Relaxed surfaces of LiTeIn3P3GaS (Imm2)

Miller indices refer to the conventional cell with roughly a = 4.1 Å, b = 4.1 Å, c = 29.6 Å. A slab's termination, or an adsorbate's site, needn't be the most stable one. Unless it was free, the lattice is the bulk crystal's, which may come from another functional.

A (010) slab (5 Ga, 15 In, 5 Li, 15 P, 5 S and 5 Te atoms), relaxed in r2SCAN+rVV10:
50
Lattice="4.1242 0 0 0 29.6593 0 0 0 22.4844" pbc="T T F"
Te 0 27.81 6.577
P 0 9.727 6.871
P 0 21.495 6.935
P 0 4.251 7.125
Li 2.062 15.23 7.086
S 0 16.293 7.083
In 2.062 8.519 7.532
In 2.062 26.348 7.584
In 2.062 3.021 7.72
Ga 2.062 20.456 7.669
Te 2.062 12.991 8.927
In 0 11.173 9.025
In 0 22.881 9.044
Li 0 29.493 9.021
P 2.062 24.445 9.146
S 2.062 1.038 9.228
Ga 0 5.403 9.228
In 0 17.348 9.204
P 2.062 6.649 9.254
P 2.062 18.889 9.357
In 2.062 2.564 11.242
P 0 4.053 11.242
In 2.062 8.297 11.242
P 0 9.786 11.242
Li 2.062 14.576 11.242
S 0 15.909 11.242
Ga 2.062 20.263 11.242
P 0 21.599 11.242
In 2.062 25.87 11.242
Te 0 27.734 11.242
P 2.062 18.889 13.127
P 2.062 6.649 13.231
S 2.062 1.038 13.256
Ga 0 5.403 13.256
In 0 17.348 13.28
P 2.062 24.445 13.338
In 0 22.881 13.44
In 0 11.173 13.459
Li 0 29.493 13.463
Te 2.062 12.991 13.557
In 2.062 3.021 14.764
Ga 2.062 20.456 14.815
In 2.062 26.348 14.9
In 2.062 8.519 14.952
P 0 4.251 15.36
Li 2.062 15.23 15.398
S 0 16.293 15.401
P 0 21.495 15.549
P 0 9.727 15.613
Te 0 27.81 15.907

A (001) slab (1 Ga, 3 In, 1 Li, 3 P, 1 S and 1 Te atoms), relaxed in r2SCAN+rVV10 with the first 4 atoms held:
10
Lattice="4.0722 0 0 0 4.1242 0 0 0 27.394" pbc="T T F"
P 2.036 0 11.366
Ga 0 0 12.648
P 0 2.062 13.901
In 2.036 2.062 15.426
Li 0 0 7.39
S 0 2.062 8.345
In 2.036 2.062 9.908
P 2.036 0 16.874
In 0 0 18.429
Te 0 2.062 20.232

A (1 1 10) slab (5 Ga, 15 In, 5 Li, 15 P, 5 S and 5 Te atoms), relaxed in r2SCAN+rVV10 with the first 10 atoms held:
50
Lattice="5.7959 0 0 -0.184 20.7325 0 0 0 23.1083" pbc="T T F"
P 4.255 9.867 11.315
In 5.685 11.97 11.345
P 4.218 14.039 11.34
In 5.649 16.136 11.363
Ga 5.722 7.958 11.476
S 4.328 1.903 11.637
In 5.759 3.961 11.622
P 4.292 6.028 11.616
Te 4.181 18.439 11.588
Li -0.184 20.722 11.793
Te 4.162 1.947 6.832
P 3.999 18.137 6.936
P 4.24 13.872 7.085
P 3.957 10.116 7.321
S 4.209 5.946 7.5
In 5.078 20.35 7.534
In 5.289 16.113 7.641
Li 5.684 3.977 7.693
In 5.255 8.104 7.937
Ga 5.279 11.968 7.875
In 2.784 13.998 9.184
In 2.765 18.243 9.179
P 1.365 11.874 9.275
P 1.37 16.106 9.31
Li 3.093 2.047 9.418
Ga 2.777 9.948 9.391
Te 1.276 20.563 9.433
S 1.402 3.86 9.568
In 2.804 5.895 9.552
P 1.37 8.013 9.559
P 1.395 7.862 13.375
P 1.392 12.005 13.411
In 2.873 9.933 13.488
In 2.857 14.112 13.511
Ga 2.856 5.967 13.559
S 1.429 20.624 13.629
P 1.459 4.046 13.664
Te 1.281 16.342 13.749
In 2.958 1.984 13.761
Li 2.808 18.643 14.021
Ga 5.39 4.013 15.073
In 5.339 7.863 15.069
In 5.422 11.866 15.176
In 5.371 20.721 15.254
P 4.041 5.819 15.617
Li 5.202 16.589 15.68
P 4.063 9.878 15.773
P 4.392 2.109 15.877
S 4.293 18.721 15.871
Te 4.036 14.051 16.063

A (011) slab (3 Ga, 9 In, 3 Li, 9 P, 3 S and 3 Te atoms), relaxed in r2SCAN+rVV10 with the first 10 atoms held:
30
Lattice="4.1242 0 0 -2.0621 14.9688 0 0 0 25.8313" pbc="T T F"
In 2.062 2.405 11.204
P 0 3.866 11.405
In 2.062 7.888 11.957
P 0 9.351 12.158
Li 2.062 14.401 12.851
S 2.062 0.68 13.023
Ga 0 4.859 13.597
P 2.062 6.101 13.767
In 0 10.576 14.381
Te 2.062 12.364 14.627
P 0 4.646 7.318
In 2.062 3.343 7.738
P 0 10.043 7.815
In 2.062 8.723 8.295
Li 0 0.023 8.838
S 2.062 1.201 8.955
Ga 0 5.416 9.582
P 2.062 6.655 9.731
In 0 11.033 10.194
Te 2.062 12.862 10.449
In 2.062 1.73 15.344
P 0 3.243 15.301
In 2.062 7.236 16.097
P 0 8.759 16.191
S 2.062 0.12 17.073
Li 2.062 14.024 17.078
Ga 0 4.651 17.155
P 2.062 5.547 18.006
In 0 10.396 18.057
Te 2.062 11.644 19.269
